Relaxed structures: Im-3m Mo(110) on P42/nmc ZrO2(100)

8 cells of Mo(110) on 3 of ZrO2(100), with [001] along [011]; the film is strained by +1.1% and −1.1% in the plane and +0.0% along its normal. The learned potential PET-MAD placed the film on the substrate, for up to three pairs of terminations. DFT then relaxed up to 6 Å on each side of the interface, with the rest of the substrate held and the rest of the film rigid, and the same atoms of each slab alone.

The interface (Mo48O66Zr33), relaxed in r2SCAN+rVV10:
147
Lattice="3.5958 5.2012 0 -7.1917 5.2012 0 0 0 44.8" pbc="T T F"
O -1.799 3.429 6.814
O 1.797 3.429 6.814
O -5.395 6.178 6.759
O -1.799 6.178 6.759
O 1.797 6.178 6.759
O -1.799 8.63 6.814
Zr 0 2.107 7.098
Zr -3.596 7.309 7.098
Zr 0 7.309 7.098
Zr -5.393 4.759 8.364
Zr -1.797 4.759 8.364
Zr 1.799 4.759 8.364
O 0.001 0.749 8.617
O -3.594 5.95 8.617
O 0.001 5.95 8.617
O -3.597 3.389 8.651
O -0.001 3.389 8.651
O -3.597 8.59 8.651
O -5.396 4.185 10.427
O -1.8 4.185 10.427
O 1.796 4.185 10.427
O -1.797 1.598 10.582
Zr 0.003 2.546 10.585
O -5.393 6.799 10.582
O -1.797 6.799 10.582
Zr -3.593 7.747 10.585
Zr 0.003 7.747 10.585
O 0 1.041 12.269
O -3.596 3.642 12.269
O 0 3.642 12.269
Zr -5.394 5.201 12.269
Zr -1.798 5.201 12.269
Zr 1.798 5.201 12.269
O -3.596 6.242 12.269
O 0 6.242 12.269
O -3.596 8.843 12.269
O -1.798 1.56 14.067
Zr -3.596 2.601 14.067
Zr 0 2.601 14.067
O -5.394 4.16 14.067
O -1.798 4.16 14.067
O 1.798 4.16 14.067
O -5.394 6.761 14.067
O -1.798 6.761 14.067
Zr -3.596 7.802 14.067
O 0 1.041 15.865
O -3.596 3.642 15.865
O 0 3.642 15.865
Zr -5.394 5.201 15.865
Zr -1.798 5.201 15.865
Zr 1.798 5.201 15.865
O -3.596 6.242 15.865
O 0 6.242 15.865
O -3.596 8.843 15.865
O -1.798 1.56 17.663
Zr -3.596 2.601 17.663
Zr 0 2.601 17.663
O -5.394 4.16 17.663
O -1.798 4.16 17.663
O 1.798 4.16 17.663
O -5.394 6.761 17.663
O -1.798 6.761 17.663
Zr -3.596 7.802 17.663
O 0 1.041 19.461
O -3.596 3.642 19.461
O 0 3.642 19.461
Zr -5.394 5.201 19.461
Zr -1.798 5.201 19.461
Zr 1.798 5.201 19.461
O -3.596 6.242 19.461
O 0 6.242 19.461
O -3.596 8.843 19.461
Zr -0.003 2.598 21.206
O -5.407 6.775 21.221
O -1.808 6.799 21.188
Zr -3.603 7.749 21.185
Zr 0.001 7.774 21.218
O -1.778 1.569 21.261
O -5.326 4.184 21.285
O -1.791 4.183 21.274
O 1.738 4.172 21.257
O -3.607 8.825 22.949
O -0.025 6.161 22.986
O 0.042 0.961 23.108
O -3.532 3.627 23.083
O -0.037 3.62 23.077
O -3.622 6.165 23.091
Zr -5.4 5.022 23.195
Zr 1.8 5.039 23.162
Zr -1.787 4.983 23.265
Zr -3.582 7.621 24.645
Zr -0.005 2.371 24.712
Zr -0.035 7.551 24.679
O 1.903 3.769 24.846
O 1.729 6.445 24.838
O -1.742 6.411 24.873
O -1.929 8.969 24.855
O -1.726 3.8 25.081
O -5.402 6.402 25.118
Mo 2.182 3.838 27.046
Mo -3.066 3.848 27.148
Mo -1.398 6.416 27.09
Mo 1.433 6.357 27.072
Mo -2.205 8.973 27.055
Mo 0.5 1.164 27.221
Mo -0.488 3.824 27.188
Mo -4.124 6.324 27.169
Mo -1.344 2.496 29.302
Mo 1.353 2.507 29.303
Mo -4.929 5.07 29.307
Mo -2.253 5.115 29.304
Mo 0.454 5.11 29.299
Mo 3.154 5.079 29.303
Mo -3.15 7.702 29.276
Mo -0.444 7.698 29.274
Mo 0.46 1.207 31.512
Mo -3.131 3.814 31.515
Mo -0.453 3.787 31.515
Mo 2.259 3.802 31.52
Mo -4.054 6.381 31.513
Mo -1.339 6.413 31.515
Mo 1.344 6.394 31.518
Mo -2.25 8.982 31.518
Mo -1.344 2.498 33.744
Mo 1.353 2.498 33.744
Mo -4.94 5.098 33.744
Mo -2.243 5.098 33.744
Mo 0.454 5.098 33.744
Mo 3.151 5.098 33.744
Mo -3.142 7.699 33.744
Mo -0.445 7.699 33.744
Mo 0.454 1.197 35.968
Mo -3.142 3.798 35.968
Mo -0.445 3.798 35.968
Mo 2.251 3.798 35.968
Mo -4.041 6.398 35.968
Mo -1.344 6.398 35.968
Mo 1.352 6.398 35.968
Mo -2.243 8.999 35.968
Mo -1.345 2.499 38.09
Mo 1.352 2.499 38.09
Mo -4.941 5.1 38.09
Mo -2.244 5.1 38.09
Mo 0.453 5.1 38.09
Mo 3.15 5.1 38.09
Mo -3.143 7.701 38.09
Mo -0.446 7.701 38.09

The strained slab of Im-3m Mo(110) alone (Mo48), relaxed in r2SCAN+rVV10:
48
Lattice="3.5958 5.2012 0 -7.1917 5.2012 0 0 0 24" pbc="T T F"
Mo 0.457 1.236 6.526
Mo -3.139 3.837 6.526
Mo -0.442 3.837 6.526
Mo 2.255 3.837 6.526
Mo -4.038 6.438 6.526
Mo -1.341 6.438 6.526
Mo 1.356 6.437 6.526
Mo -2.24 9.038 6.526
Mo -1.341 2.537 8.649
Mo 1.356 2.537 8.649
Mo -4.937 5.138 8.649
Mo -2.24 5.138 8.649
Mo 0.457 5.138 8.649
Mo 3.154 5.138 8.649
Mo -3.139 7.738 8.649
Mo -0.442 7.738 8.649
Mo 0.457 1.237 10.877
Mo -3.139 3.837 10.877
Mo -0.442 3.837 10.877
Mo 2.255 3.837 10.877
Mo -4.038 6.438 10.877
Mo -1.341 6.438 10.877
Mo 1.356 6.438 10.877
Mo -2.24 9.038 10.877
Mo -1.341 2.537 13.105
Mo 1.356 2.537 13.105
Mo -4.937 5.137 13.105
Mo -2.24 5.137 13.105
Mo 0.457 5.137 13.105
Mo 3.154 5.137 13.105
Mo -3.139 7.738 13.105
Mo -0.442 7.738 13.105
Mo 0.457 1.236 15.329
Mo -3.139 3.837 15.329
Mo -0.442 3.837 15.329
Mo 2.255 3.837 15.329
Mo -4.038 6.437 15.329
Mo -1.341 6.437 15.329
Mo 1.356 6.437 15.329
Mo -2.24 9.038 15.329
Mo -1.342 2.539 17.452
Mo 1.355 2.539 17.452
Mo -4.938 5.139 17.452
Mo -2.241 5.139 17.452
Mo 0.456 5.139 17.452
Mo 3.153 5.139 17.452
Mo -3.14 7.74 17.452
Mo -0.443 7.74 17.452
